Relaxed structures from a DFT study of Zr(MeCp)2Me(OMe) adsorbed on bare Cu(111)

They can include metastable forms and reference structures, such as a clean host or a free molecule. Learned potentials proposed many of the starting structures, and made any amorphous part.

A slab (C14Cu108H20OZr), relaxed in r2SCAN+rVV10 with the first 54 atoms held:
144
Lattice="13.0813 0 0 -6.5407 11.3288 0 0 0 30" pbc="T T F"
Cu 2.907 0 5
Cu 7.267 0 5
Cu 11.628 0 5
Cu 0.727 1.259 5
Cu 5.087 1.259 5
Cu 9.448 1.259 5
Cu -1.454 2.518 5
Cu 2.907 2.518 5
Cu 7.267 2.518 5
Cu 0.727 3.776 5
Cu 5.087 3.776 5
Cu 9.448 3.776 5
Cu -1.454 5.035 5
Cu 2.907 5.035 5
Cu 7.267 5.035 5
Cu -3.634 6.294 5
Cu 0.727 6.294 5
Cu 5.087 6.294 5
Cu -1.454 7.553 5
Cu 2.907 7.553 5
Cu 7.267 7.553 5
Cu -3.634 8.811 5
Cu 0.727 8.811 5
Cu 5.087 8.811 5
Cu -5.814 10.07 5
Cu -1.454 10.07 5
Cu 2.907 10.07 5
Cu 1.454 0 7.056
Cu 5.814 0 7.056
Cu 10.174 0 7.056
Cu -0.727 1.259 7.056
Cu 3.634 1.259 7.056
Cu 7.994 1.259 7.056
Cu 1.454 2.518 7.056
Cu 5.814 2.518 7.056
Cu 10.174 2.518 7.056
Cu -0.727 3.776 7.056
Cu 3.634 3.776 7.056
Cu 7.994 3.776 7.056
Cu -2.907 5.035 7.056
Cu 1.454 5.035 7.056
Cu 5.814 5.035 7.056
Cu -0.727 6.294 7.056
Cu 3.634 6.294 7.056
Cu 7.994 6.294 7.056
Cu -2.907 7.553 7.056
Cu 1.454 7.553 7.056
Cu 5.814 7.553 7.056
Cu -5.087 8.811 7.056
Cu -0.727 8.811 7.056
Cu 3.634 8.811 7.056
Cu -2.907 10.07 7.056
Cu 1.454 10.07 7.056
Cu 5.814 10.07 7.056
Cu 2.172 1.245 9.099
Cu 6.533 1.246 9.101
Cu 10.891 1.241 9.098
Cu -0.011 2.5 9.092
Cu 4.356 2.505 9.099
Cu 8.713 2.502 9.098
Cu 2.175 3.763 9.095
Cu 6.535 3.763 9.1
Cu 10.894 3.759 9.095
Cu -0.001 5.034 9.119
Cu 4.358 5.024 9.096
Cu 8.713 5.022 9.099
Cu -2.188 6.28 9.096
Cu 2.165 6.282 9.117
Cu 6.538 6.281 9.099
Cu 0.001 7.531 9.117
Cu 4.357 7.538 9.097
Cu 8.714 7.541 9.101
Cu -2.188 8.804 9.093
Cu 2.174 8.799 9.098
Cu 6.533 8.798 9.1
Cu -4.369 10.059 9.1
Cu -0.011 10.06 9.095
Cu 4.353 10.055 9.1
Cu -2.19 11.32 9.1
Cu 2.171 11.314 9.098
Cu 6.531 11.314 9.099
Cu 0.715 1.23 11.139
Cu 5.077 1.239 11.142
Cu 9.434 1.237 11.136
Cu 2.902 2.491 11.136
Cu 7.257 2.497 11.14
Cu 11.615 2.491 11.134
Cu 0.717 3.73 11.11
Cu 5.082 3.754 11.144
Cu 9.428 3.753 11.134
Cu -1.483 5.008 11.122
Cu 2.918 5.002 11.118
Cu 7.257 5.015 11.142
Cu 5.083 6.275 11.138
Cu 9.432 6.274 11.14
Cu -1.483 7.544 11.114
Cu 7.256 7.534 11.14
Cu 2.916 7.551 11.126
Cu -3.649 8.796 11.141
Cu 0.719 8.818 11.123
Cu 5.082 8.795 11.144
Cu -1.466 10.055 11.137
Cu 2.9 10.058 11.143
Cu 7.256 10.05 11.141
Cu -3.645 11.309 11.142
Cu 0.715 11.315 11.144
Cu 5.076 11.308 11.141
Cu 0.728 6.28 11.214
H 0.005 6.358 13.048
H 1.461 5.271 13.351
H 11.438 2.602 13.622
C 0.92 6.175 13.648
H 1.566 7.053 13.695
H -3.361 6.018 13.842
H -1.379 8.125 13.854
H 0.826 2.713 14.049
H 2.551 3.061 14.131
H 9.945 3.319 14.25
C 11.002 3.137 14.482
H 8.738 7.258 14.616
C 1.686 2.762 14.727
O -1.403 4.333 14.703
C -3.613 6.467 14.808
C -1.397 7.808 14.89
H 1.868 1.746 15.086
H 11.064 2.475 15.355
H 8.987 5.7 15.416
H 2.965 5.299 15.476
C -2.402 7.017 15.485
Zr -0.239 5.618 15.576
H 0.445 8.755 15.72
C 1.459 3.709 15.86
C -0.436 8.15 15.879
C 2.162 4.92 16.091
C -2.033 6.83 16.842
C 0.499 3.585 16.892
H -0.21 2.776 16.992
C -0.839 7.562 17.09
C 1.641 5.535 17.25
H -2.597 6.266 17.572
C 0.6 4.709 17.745
H 1.978 6.465 17.682
H -0.326 7.633 18.037
H 0.005 4.894 18.627

A slab (C14Cu108H20OZr), relaxed in r2SCAN+rVV10 with the first 54 atoms held:
144
Lattice="13.0813 0 0 -6.5407 11.3288 0 0 0 30" pbc="T T F"
Cu 2.907 0 5
Cu 7.267 0 5
Cu 11.628 0 5
Cu 0.727 1.259 5
Cu 5.087 1.259 5
Cu 9.448 1.259 5
Cu -1.454 2.518 5
Cu 2.907 2.518 5
Cu 7.267 2.518 5
Cu 0.727 3.776 5
Cu 5.087 3.776 5
Cu 9.448 3.776 5
Cu -1.454 5.035 5
Cu 2.907 5.035 5
Cu 7.267 5.035 5
Cu -3.634 6.294 5
Cu 0.727 6.294 5
Cu 5.087 6.294 5
Cu -1.454 7.553 5
Cu 2.907 7.553 5
Cu 7.267 7.553 5
Cu -3.634 8.811 5
Cu 0.727 8.811 5
Cu 5.087 8.811 5
Cu -5.814 10.07 5
Cu -1.454 10.07 5
Cu 2.907 10.07 5
Cu 1.454 0 7.056
Cu 5.814 0 7.056
Cu 10.174 0 7.056
Cu -0.727 1.259 7.056
Cu 3.634 1.259 7.056
Cu 7.994 1.259 7.056
Cu 1.454 2.518 7.056
Cu 5.814 2.518 7.056
Cu 10.174 2.518 7.056
Cu -0.727 3.776 7.056
Cu 3.634 3.776 7.056
Cu 7.994 3.776 7.056
Cu -2.907 5.035 7.056
Cu 1.454 5.035 7.056
Cu 5.814 5.035 7.056
Cu -0.727 6.294 7.056
Cu 3.634 6.294 7.056
Cu 7.994 6.294 7.056
Cu -2.907 7.553 7.056
Cu 1.454 7.553 7.056
Cu 5.814 7.553 7.056
Cu -5.087 8.811 7.056
Cu -0.727 8.811 7.056
Cu 3.634 8.811 7.056
Cu -2.907 10.07 7.056
Cu 1.454 10.07 7.056
Cu 5.814 10.07 7.056
Cu 2.172 1.249 9.099
Cu 6.532 1.245 9.1
Cu 10.891 1.244 9.099
Cu -0.009 2.503 9.098
Cu 4.353 2.504 9.1
Cu 8.71 2.499 9.099
Cu 2.176 3.764 9.098
Cu 6.533 3.761 9.1
Cu 10.889 3.76 9.095
Cu -0.007 5.021 9.096
Cu 4.355 5.022 9.1
Cu 8.712 5.017 9.091
Cu -2.18 6.292 9.117
Cu 2.178 6.282 9.094
Cu 6.533 6.279 9.099
Cu -0.017 7.542 9.118
Cu 4.358 7.539 9.099
Cu 8.712 7.542 9.093
Cu -2.182 8.79 9.12
Cu 2.176 8.797 9.097
Cu 6.532 8.801 9.1
Cu -4.369 10.062 9.095
Cu -0.008 10.058 9.1
Cu 4.352 10.056 9.099
Cu -2.19 11.318 9.097
Cu 2.172 11.313 9.099
Cu 6.532 11.316 9.1
Cu 0.717 1.238 11.139
Cu 5.076 1.245 11.143
Cu 9.435 1.238 11.14
Cu 2.897 2.498 11.142
Cu 7.255 2.497 11.142
Cu 11.617 2.489 11.136
Cu 0.722 3.751 11.133
Cu 5.077 3.756 11.141
Cu 9.43 3.753 11.133
Cu -1.464 4.993 11.116
Cu 2.904 5.013 11.141
Cu 7.25 5.012 11.14
Cu 0.736 6.26 11.114
Cu 5.077 6.274 11.142
Cu 9.414 6.266 11.108
Cu 2.901 7.534 11.137
Cu 7.249 7.534 11.136
Cu -3.666 8.803 11.12
Cu 0.735 8.808 11.127
Cu 5.076 8.792 11.142
Cu -1.462 10.074 11.129
Cu 2.901 10.053 11.144
Cu 7.251 10.054 11.143
Cu -3.647 11.313 11.139
Cu 0.719 11.316 11.144
Cu 5.075 11.307 11.138
Cu -1.46 7.544 11.22
H -2.15 7.108 13.044
H -0.336 7.087 13.352
H -1.056 2.947 13.532
C -1.312 7.463 13.677
H 8.673 7.172 13.775
H -1.316 8.549 13.781
H 8.566 4.327 13.909
H 1.753 5.949 14.057
H 0.912 4.412 14.254
H 10.505 2.555 14.357
C -1.639 3.116 14.453
O -1.883 4.475 14.626
H 7.051 4.582 14.768
C 1.459 5.194 14.79
C 8.879 6.991 14.824
C 8.135 4.514 14.897
H 2.377 4.741 15.175
H -1.063 2.701 15.291
H 8.346 3.649 15.527
C 8.674 5.769 15.495
Zr -1.863 6.194 15.537
H 0.82 7.974 15.494
H -3.471 8.979 15.528
C -3.712 7.95 15.753
C 0.647 5.794 15.89
C 0.423 7.177 16.106
C 9.089 5.959 16.839
C -0.046 5.099 16.911
H -0.089 4.024 17.019
C -3.602 7.317 17.002
C -0.4 7.334 17.244
H 9.055 5.208 17.616
C -0.695 6.041 17.742
H -0.738 8.271 17.658
H -3.262 7.771 17.92
H -1.298 5.815 18.609

A slab (C14Cu108H20OZr), relaxed in r2SCAN+rVV10 with the first 54 atoms held:
144
Lattice="13.0813 0 0 -6.5407 11.3288 0 0 0 30" pbc="T T F"
Cu 2.907 0 5
Cu 7.267 0 5
Cu 11.628 0 5
Cu 0.727 1.259 5
Cu 5.087 1.259 5
Cu 9.448 1.259 5
Cu -1.454 2.518 5
Cu 2.907 2.518 5
Cu 7.267 2.518 5
Cu 0.727 3.776 5
Cu 5.087 3.776 5
Cu 9.448 3.776 5
Cu -1.454 5.035 5
Cu 2.907 5.035 5
Cu 7.267 5.035 5
Cu -3.634 6.294 5
Cu 0.727 6.294 5
Cu 5.087 6.294 5
Cu -1.454 7.553 5
Cu 2.907 7.553 5
Cu 7.267 7.553 5
Cu -3.634 8.811 5
Cu 0.727 8.811 5
Cu 5.087 8.811 5
Cu -5.814 10.07 5
Cu -1.454 10.07 5
Cu 2.907 10.07 5
Cu 1.454 0 7.056
Cu 5.814 0 7.056
Cu 10.174 0 7.056
Cu -0.727 1.259 7.056
Cu 3.634 1.259 7.056
Cu 7.994 1.259 7.056
Cu 1.454 2.518 7.056
Cu 5.814 2.518 7.056
Cu 10.174 2.518 7.056
Cu -0.727 3.776 7.056
Cu 3.634 3.776 7.056
Cu 7.994 3.776 7.056
Cu -2.907 5.035 7.056
Cu 1.454 5.035 7.056
Cu 5.814 5.035 7.056
Cu -0.727 6.294 7.056
Cu 3.634 6.294 7.056
Cu 7.994 6.294 7.056
Cu -2.907 7.553 7.056
Cu 1.454 7.553 7.056
Cu 5.814 7.553 7.056
Cu -5.087 8.811 7.056
Cu -0.727 8.811 7.056
Cu 3.634 8.811 7.056
Cu -2.907 10.07 7.056
Cu 1.454 10.07 7.056
Cu 5.814 10.07 7.056
Cu 2.162 1.248 9.116
Cu 6.538 1.245 9.099
Cu 10.892 1.247 9.096
Cu -0.003 2.497 9.119
Cu 4.356 2.503 9.095
Cu 8.712 2.506 9.1
Cu 2.172 3.764 9.099
Cu 6.533 3.762 9.1
Cu 10.893 3.767 9.096
Cu -0.01 5.024 9.097
Cu 4.351 5.018 9.098
Cu 8.713 5.022 9.1
Cu -2.189 6.284 9.099
Cu 2.171 6.279 9.1
Cu 6.531 6.278 9.097
Cu -0.007 7.539 9.1
Cu 4.35 7.534 9.098
Cu 8.714 7.538 9.098
Cu -2.186 8.799 9.1
Cu 2.172 8.796 9.099
Cu 6.53 8.795 9.096
Cu -4.368 10.055 9.096
Cu -0.005 10.057 9.1
Cu 4.351 10.052 9.091
Cu -2.182 11.317 9.092
Cu 2.173 11.314 9.1
Cu 6.54 11.326 9.12
Cu 5.081 1.239 11.136
Cu 9.428 1.24 11.138
Cu 2.915 2.513 11.124
Cu 7.255 2.497 11.142
Cu 11.595 2.508 11.123
Cu 0.719 3.78 11.128
Cu 5.081 3.758 11.144
Cu 9.431 3.759 11.144
Cu -1.467 5.02 11.138
Cu 2.899 5.021 11.143
Cu 7.255 5.013 11.14
Cu 0.715 6.28 11.144
Cu 5.074 6.269 11.134
Cu 9.437 6.272 11.141
Cu -1.463 7.532 11.14
Cu 2.894 7.532 11.142
Cu 7.258 7.52 11.132
Cu -3.641 8.785 11.139
Cu 0.716 8.791 11.141
Cu 5.069 8.786 11.13
Cu -1.458 10.048 11.139
Cu 2.889 10.045 11.14
Cu 7.26 10.028 11.125
Cu -3.626 11.297 11.11
Cu 0.716 11.308 11.142
Cu 5.053 11.297 11.112
Cu 0.714 1.252 11.216
H 1.272 0.713 13.045
H -0.476 1.187 13.358
C 0.564 1.276 13.687
H 5.41 8.475 13.672
H 3.489 0.18 13.765
H 0.867 2.319 13.792
H 4.376 10.872 13.835
H 6.936 7.609 13.929
H -3.674 8.746 13.871
C 6.254 8.351 14.368
O 6.906 9.563 14.574
H 9.58 0.314 14.672
C 3.241 0.052 14.813
H -2.168 8.56 14.765
C 3.865 10.94 14.804
C -3.231 8.795 14.871
H 3.445 9.955 15.011
H 5.86 7.944 15.308
H 3.052 2.158 15.527
H 11.635 2.209 15.457
H -3.691 8.015 15.479
C -3.419 10.144 15.478
Zr -5.764 11.21 15.525
C 3.017 1.101 15.747
C 11.324 0.051 15.898
C 11.853 1.354 16.079
C -3.77 10.43 16.823
C 5.315 10.57 16.93
C 2.746 0.513 16.993
H 5.114 9.516 17.061
C -0.382 1.347 17.211
H 0.159 2.195 17.604
H -3.933 9.692 17.597
C 12.706 0.032 17.738
H 2.533 1.036 17.913
H 6.707 11.026 18.609

A slab (C14Cu108H20OZr), relaxed in r2SCAN+rVV10 with the first 54 atoms held:
144
Lattice="13.0813 0 0 -6.5407 11.3288 0 0 0 30" pbc="T T F"
Cu 2.907 0 5
Cu 7.267 0 5
Cu 11.628 0 5
Cu 0.727 1.259 5
Cu 5.087 1.259 5
Cu 9.448 1.259 5
Cu -1.454 2.518 5
Cu 2.907 2.518 5
Cu 7.267 2.518 5
Cu 0.727 3.776 5
Cu 5.087 3.776 5
Cu 9.448 3.776 5
Cu -1.454 5.035 5
Cu 2.907 5.035 5
Cu 7.267 5.035 5
Cu -3.634 6.294 5
Cu 0.727 6.294 5
Cu 5.087 6.294 5
Cu -1.454 7.553 5
Cu 2.907 7.553 5
Cu 7.267 7.553 5
Cu -3.634 8.811 5
Cu 0.727 8.811 5
Cu 5.087 8.811 5
Cu -5.814 10.07 5
Cu -1.454 10.07 5
Cu 2.907 10.07 5
Cu 1.454 0 7.056
Cu 5.814 0 7.056
Cu 10.174 0 7.056
Cu -0.727 1.259 7.056
Cu 3.634 1.259 7.056
Cu 7.994 1.259 7.056
Cu 1.454 2.518 7.056
Cu 5.814 2.518 7.056
Cu 10.174 2.518 7.056
Cu -0.727 3.776 7.056
Cu 3.634 3.776 7.056
Cu 7.994 3.776 7.056
Cu -2.907 5.035 7.056
Cu 1.454 5.035 7.056
Cu 5.814 5.035 7.056
Cu -0.727 6.294 7.056
Cu 3.634 6.294 7.056
Cu 7.994 6.294 7.056
Cu -2.907 7.553 7.056
Cu 1.454 7.553 7.056
Cu 5.814 7.553 7.056
Cu -5.087 8.811 7.056
Cu -0.727 8.811 7.056
Cu 3.634 8.811 7.056
Cu -2.907 10.07 7.056
Cu 1.454 10.07 7.056
Cu 5.814 10.07 7.056
Cu 2.174 1.246 9.098
Cu 6.533 1.244 9.1
Cu 10.892 1.24 9.092
Cu -0.001 2.514 9.12
Cu 4.356 2.506 9.097
Cu 8.712 2.501 9.097
Cu 2.163 3.763 9.121
Cu 6.536 3.762 9.098
Cu 10.892 3.764 9.097
Cu -0.002 5.011 9.118
Cu 4.358 5.021 9.095
Cu 8.712 5.023 9.098
Cu -2.188 6.285 9.096
Cu 2.176 6.281 9.095
Cu 6.533 6.282 9.098
Cu -0.011 7.544 9.092
Cu 4.354 7.539 9.1
Cu 8.711 7.543 9.098
Cu -2.191 8.803 9.1
Cu 2.172 8.798 9.099
Cu 6.531 8.8 9.1
Cu -4.37 10.058 9.099
Cu -0.009 10.058 9.099
Cu 4.35 10.053 9.099
Cu -2.188 11.317 9.1
Cu 2.171 11.313 9.099
Cu 6.53 11.315 9.095
Cu 0.719 1.218 11.122
Cu 5.081 1.236 11.144
Cu 9.429 1.233 11.138
Cu 2.914 2.485 11.129
Cu 7.255 2.496 11.14
Cu 11.594 2.489 11.114
Cu 5.081 3.757 11.138
Cu 9.427 3.752 11.131
Cu -1.487 5.024 11.124
Cu 2.917 5.031 11.124
Cu 7.251 5.016 11.133
Cu 0.72 6.3 11.109
Cu 5.081 6.278 11.144
Cu 9.427 6.282 11.133
Cu -1.467 7.538 11.136
Cu 2.899 7.54 11.141
Cu 7.253 7.535 11.139
Cu -3.648 8.794 11.14
Cu 0.716 8.8 11.14
Cu 5.075 8.793 11.143
Cu 7.254 10.046 11.143
Cu -1.465 10.052 11.139
Cu 2.895 10.05 11.143
Cu -3.642 11.303 11.141
Cu 0.715 11.308 11.142
Cu 5.074 11.304 11.134
Cu 0.726 3.754 11.222
H 0.467 4.58 13.042
H 0.23 2.788 13.381
C 0.721 3.716 13.689
H 1.801 3.594 13.782
H 9.273 5.687 13.795
H 1.062 6.778 13.826
H -1.728 7.383 13.781
H 10.905 2.079 13.88
H 9.242 3.915 13.859
H 11.822 0.622 14.24
C 9.577 4.817 14.394
O -2.125 4.803 14.581
H -1.264 8.848 14.642
C 11.166 1.375 14.681
C -1.527 7.794 14.776
C 0.781 6.623 14.861
H 10.239 0.88 14.979
H -2.453 7.745 15.35
H 9.047 4.864 15.354
Zr -0.46 4.476 15.532
C -0.424 7.054 15.453
H 0.888 1.55 15.563
H 2.558 5.561 15.695
C 11.821 2.055 15.839
C 1.577 5.986 15.851
C 0.128 2.066 16.131
C 11.184 2.844 16.825
C -0.393 6.635 16.808
H 10.123 3.048 16.872
C 0.859 6.01 17.059
C 0.344 2.854 17.282
H -1.174 6.812 17.534
C -0.915 3.346 17.711
H 1.297 3.041 17.753
H 1.187 5.61 18.006
H -1.095 3.971 18.573

The free adsorbate (C14H20OZr), relaxed in r2SCAN+rVV10:
36
C14H20OZr
Zr 0.202 0.317 0.053
C -1.499 1.57 1.43
C -2.023 1.619 0.113
C -3.273 0.963 -0.369
C -1.133 2.391 -0.659
C -0.089 2.862 0.181
C -0.324 2.369 1.476
H -1.953 1.055 2.265
H -3.169 0.637 -1.404
H -4.117 1.656 -0.317
H -3.522 0.091 0.237
H -1.226 2.581 -1.718
H 0.742 3.475 -0.129
H 0.288 2.543 2.347
C 0.731 -1.715 1.481
C 1.728 -1.704 0.477
C 1.923 -2.721 -0.599
C 2.519 -0.547 0.688
C 2.015 0.145 1.811
C 0.901 -0.577 2.302
H -0.047 -2.459 1.581
H 2.81 -3.329 -0.404
H 2.056 -2.253 -1.576
H 1.068 -3.394 -0.664
H 3.36 -0.246 0.085
H 2.41 1.064 2.219
H 0.293 -0.311 3.153
C 1.561 0.989 -1.657
H 2.062 0.124 -2.102
H 0.953 1.458 -2.437
H 2.337 1.705 -1.37
C -1.535 -2.109 -1.308
O -0.91 -0.919 -0.961
H -1.168 -2.466 -2.276
H -2.621 -1.973 -1.387
H -1.347 -2.894 -0.564

A slab (C14Cu108H20OZr), relaxed in rev-vdW-DF2 with the first 54 atoms held:
144
Lattice="13.2553 0 0 -6.6277 11.4794 0 0 0 30.399" pbc="T T F"
Cu 2.946 0 5.066
Cu 7.364 0 5.066
Cu 11.783 0 5.066
Cu 0.737 1.276 5.066
Cu 5.155 1.276 5.066
Cu 9.574 1.276 5.066
Cu -1.473 2.551 5.066
Cu 2.946 2.551 5.066
Cu 7.364 2.551 5.066
Cu 0.737 3.826 5.066
Cu 5.155 3.826 5.066
Cu 9.574 3.826 5.066
Cu -1.473 5.102 5.066
Cu 2.946 5.102 5.066
Cu 7.364 5.102 5.066
Cu -3.682 6.378 5.066
Cu 0.737 6.378 5.066
Cu 5.155 6.378 5.066
Cu -1.473 7.654 5.066
Cu 2.946 7.654 5.066
Cu 7.364 7.654 5.066
Cu -3.682 8.928 5.066
Cu 0.737 8.928 5.066
Cu 5.155 8.928 5.066
Cu -5.891 10.204 5.066
Cu -1.473 10.204 5.066
Cu 2.946 10.204 5.066
Cu 1.473 0 7.15
Cu 5.891 0 7.15
Cu 10.309 0 7.15
Cu -0.737 1.276 7.15
Cu 3.682 1.276 7.15
Cu 8.1 1.276 7.15
Cu 1.473 2.551 7.15
Cu 5.891 2.551 7.15
Cu 10.309 2.551 7.15
Cu -0.737 3.826 7.15
Cu 3.682 3.826 7.15
Cu 8.1 3.826 7.15
Cu -2.946 5.102 7.15
Cu 1.473 5.102 7.15
Cu 5.891 5.102 7.15
Cu -0.737 6.378 7.15
Cu 3.682 6.378 7.15
Cu 8.1 6.378 7.15
Cu -2.946 7.654 7.15
Cu 1.473 7.654 7.15
Cu 5.891 7.654 7.15
Cu -5.155 8.928 7.15
Cu -0.737 8.928 7.15
Cu 3.682 8.928 7.15
Cu -2.946 10.204 7.15
Cu 1.473 10.204 7.15
Cu 5.891 10.204 7.15
Cu 2.199 1.256 9.217
Cu 6.617 1.257 9.22
Cu 11.033 1.252 9.217
Cu -0.014 2.528 9.21
Cu 4.411 2.533 9.219
Cu 8.826 2.531 9.218
Cu 2.201 3.808 9.213
Cu 6.619 3.808 9.22
Cu 11.035 3.803 9.212
Cu -0.003 5.095 9.236
Cu 4.413 5.086 9.214
Cu 8.826 5.083 9.218
Cu -2.22 6.359 9.213
Cu 2.189 6.361 9.237
Cu 6.621 6.36 9.219
Cu -0.003 7.626 9.237
Cu 4.411 7.633 9.217
Cu 8.826 7.636 9.219
Cu -2.22 8.916 9.212
Cu 2.2 8.911 9.218
Cu 6.617 8.91 9.22
Cu -4.429 10.187 9.22
Cu -0.013 10.188 9.215
Cu 4.408 10.184 9.219
Cu -2.221 11.464 9.219
Cu 2.197 11.46 9.219
Cu 6.616 11.459 9.218
Cu 0.721 1.24 11.287
Cu 5.14 1.247 11.291
Cu 9.556 1.247 11.289
Cu 2.934 2.517 11.285
Cu 7.349 2.523 11.29
Cu 11.765 2.517 11.281
Cu 0.723 3.774 11.258
Cu 5.144 3.797 11.293
Cu 9.552 3.795 11.288
Cu -1.508 5.064 11.265
Cu 2.948 5.062 11.268
Cu 7.349 5.074 11.29
Cu 5.144 6.35 11.289
Cu 9.553 6.349 11.287
Cu -1.507 7.634 11.263
Cu 2.946 7.64 11.277
Cu 7.349 7.625 11.291
Cu -3.702 8.903 11.292
Cu 0.723 8.922 11.277
Cu 5.144 8.902 11.293
Cu -1.49 10.179 11.289
Cu 2.933 10.182 11.293
Cu 7.348 10.176 11.29
Cu 5.139 11.449 11.288
Cu -3.697 11.451 11.291
Cu 0.72 11.457 11.293
Cu 0.728 6.354 11.366
H -0.069 6.237 13.267
H 1.565 5.436 13.578
H -1.194 2.295 13.79
C 0.859 6.225 13.883
H 1.337 7.213 13.928
H -1.877 7.571 14.059
H 9.858 5.159 14.19
H 2.977 3.565 14.317
H 1.514 2.584 14.546
C -1.425 2.61 14.829
H 10.74 2.506 14.974
O -1.015 3.929 15.031
C 2.368 3.043 15.07
H 8.666 6.114 15.091
C -1.786 7.312 15.115
C 9.589 5.521 15.195
H -0.907 1.914 15.516
H 2.982 2.222 15.474
H 3.062 5.845 15.687
H 9.36 4.647 15.821
Zr -0.145 5.467 15.843
C -2.572 6.348 15.79
H -0.165 8.693 15.819
C -0.888 7.912 16.046
C 1.931 3.976 16.158
C 2.36 5.323 16.334
C -2.12 6.318 17.141
C 1.028 3.688 17.215
C -1.109 7.311 17.303
H 0.506 2.744 17.361
C 1.731 5.857 17.485
H -2.523 5.679 17.926
H 1.867 6.861 17.879
C 0.894 4.844 18.029
H -0.591 7.547 18.229
H 0.278 4.929 18.922

A slab (C14Cu108H20OZr), relaxed in vdW-DF2 with the first 54 atoms held:
144
Lattice="13.7917 0 0 -6.8958 11.9439 0 0 0 31.629" pbc="T T F"
Cu 3.065 0 5.271
Cu 7.662 0 5.271
Cu 12.259 0 5.271
Cu 0.766 1.327 5.271
Cu 5.363 1.327 5.271
Cu 9.961 1.327 5.271
Cu -1.533 2.655 5.271
Cu 3.065 2.655 5.271
Cu 7.662 2.655 5.271
Cu 0.767 3.981 5.271
Cu 5.363 3.981 5.271
Cu 9.961 3.981 5.271
Cu -1.533 5.308 5.271
Cu 3.065 5.308 5.271
Cu 7.662 5.308 5.271
Cu -3.831 6.636 5.271
Cu 0.766 6.636 5.271
Cu 5.363 6.636 5.271
Cu -1.533 7.963 5.271
Cu 3.065 7.963 5.271
Cu 7.662 7.963 5.271
Cu -3.831 9.289 5.271
Cu 0.767 9.289 5.271
Cu 5.363 9.289 5.271
Cu -6.13 10.617 5.271
Cu -1.533 10.617 5.271
Cu 3.065 10.617 5.271
Cu 1.533 0 7.439
Cu 6.13 0 7.439
Cu 10.726 0 7.439
Cu -0.766 1.327 7.439
Cu 3.831 1.327 7.439
Cu 8.428 1.327 7.439
Cu 1.533 2.655 7.439
Cu 6.13 2.655 7.439
Cu 10.726 2.655 7.439
Cu -0.766 3.981 7.439
Cu 3.831 3.981 7.439
Cu 8.428 3.981 7.439
Cu -3.065 5.308 7.439
Cu 1.533 5.308 7.439
Cu 6.13 5.308 7.439
Cu -0.767 6.636 7.439
Cu 3.831 6.636 7.439
Cu 8.428 6.636 7.439
Cu -3.065 7.963 7.439
Cu 1.533 7.963 7.439
Cu 6.13 7.963 7.439
Cu -5.363 9.289 7.439
Cu -0.767 9.289 7.439
Cu 3.831 9.289 7.439
Cu -3.065 10.617 7.439
Cu 1.533 10.617 7.439
Cu 6.13 10.617 7.439
Cu 2.282 1.299 9.59
Cu 6.878 1.3 9.59
Cu 11.475 1.295 9.587
Cu -0.018 2.621 9.581
Cu 4.582 2.627 9.59
Cu 9.176 2.624 9.586
Cu 2.285 3.953 9.586
Cu 6.88 3.954 9.59
Cu 11.476 3.951 9.584
Cu -0.014 5.284 9.596
Cu 4.586 5.282 9.587
Cu 9.177 5.282 9.586
Cu -2.317 6.608 9.585
Cu 2.283 6.608 9.595
Cu 6.882 6.609 9.589
Cu -0.013 7.934 9.592
Cu 4.585 7.935 9.587
Cu 9.178 7.937 9.59
Cu -2.317 9.267 9.583
Cu 2.284 9.263 9.588
Cu 6.88 9.263 9.591
Cu -4.615 10.591 9.59
Cu -0.019 10.593 9.585
Cu 4.581 10.588 9.591
Cu -2.317 11.919 9.591
Cu 2.28 11.914 9.589
Cu 6.879 11.915 9.591
Cu 9.934 1.284 11.745
Cu 12.235 2.607 11.738
Cu 0.741 3.923 11.725
Cu 9.927 3.94 11.734
Cu -1.566 5.265 11.737
Cu 3.053 5.259 11.735
Cu -1.567 7.928 11.728
Cu 3.053 7.932 11.739
Cu -3.858 9.251 11.75
Cu 0.742 9.264 11.736
Cu 0.742 1.281 11.756
Cu 5.338 1.286 11.753
Cu 3.042 2.609 11.753
Cu 7.637 2.612 11.751
Cu 5.342 3.938 11.753
Cu 7.638 5.268 11.753
Cu 0.746 6.602 11.751
Cu 5.342 6.594 11.751
Cu 9.934 6.594 11.75
Cu 7.638 7.922 11.752
Cu 5.343 9.25 11.754
Cu -1.559 10.577 11.751
Cu 3.042 10.579 11.754
Cu 7.638 10.576 11.754
Cu -3.856 11.903 11.755
Cu 0.74 11.906 11.754
Cu 5.339 11.902 11.754
H 0.495 6.711 14.01
H 11.758 2.936 14.511
H 1.532 5.325 14.458
H -3.597 6.726 14.744
H -1.308 8.424 14.658
C 1.102 6.266 14.814
H 10.297 3.878 14.879
H 1.563 2.967 15.104
H 1.916 6.958 15.05
C 11.284 3.585 15.257
O -1.706 4.735 15.485
H -4.417 8.021 15.618
H 0.123 2.122 15.681
C -3.754 7.157 15.736
C -1.354 8.188 15.712
C 1.074 2.558 15.993
H 11.15 3.01 16.182
H 9.516 6.416 16.347
H 1.706 1.744 16.362
C -2.449 7.57 16.369
Zr -0.437 5.844 16.525
H 0.608 8.955 16.475
C -0.336 8.473 16.677
H 2.689 4.902 16.82
C 0.882 3.613 17.057
C 1.771 4.692 17.347
C -2.083 7.421 17.742
C -0.793 8.014 17.934
H -1.037 3.025 18.033
C -0.191 3.696 17.989
C 1.25 5.432 18.443
H -2.709 7 18.514
C 0.025 4.819 18.839
H 1.709 6.295 18.899
H -0.265 8.089 18.872
H -0.609 5.129 19.655
